Relaxed crystal structures

CoPt (R-3m), relaxed in r2SCAN:
{"group": "R-3m", "cell": {"a": 2.68, "c": 25.781}, "sites": [["Co", "6c", 0, 0, 0.3696], ["Pt", "6c", 0, 0, 0.1189]]}

CoPt8 (Immm), relaxed in r2SCAN:
{"group": "Immm", "cell": {"a": 2.764, "b": 8.304, "c": 11.745}, "sites": [["Co", "2a", 0, 0, 0], ["Pt", "4g", 0, 0.3273, 0], ["Pt", "4i", 0, 0, 0.3329], ["Pt", "8l", 0, 0.3382, 0.3381]]}

Co2Pt3 (R-3m), relaxed in r2SCAN:
{"group": "R-3m", "cell": {"a": 2.707, "c": 32.761}, "sites": [["Co", "6c", 0, 0, 0.3986], ["Pt", "3a", 0, 0, 0], ["Pt", "6c", 0, 0, 0.2044]]}

CoPt2 (P63mc), relaxed in PBEsol:
{"group": "P6_3mc", "cell": {"a": 2.701, "c": 13.109}, "sites": [["Co", "2b", "1/3", "2/3", 0.156], ["Pt", "2a", 0, 0, -0.0023], ["Pt", "2b", "1/3", "2/3", 0.8132]]}

CoPt4 (I4/mmm), relaxed in PBEsol:
{"group": "I4/mmm", "cell": {"a": 2.717, "c": 19.244}, "sites": [["Co", "2a", 0, 0, 0], ["Pt", "4e", 0, 0, 0.1973], ["Pt", "4e", 0, 0, 0.4089]]}
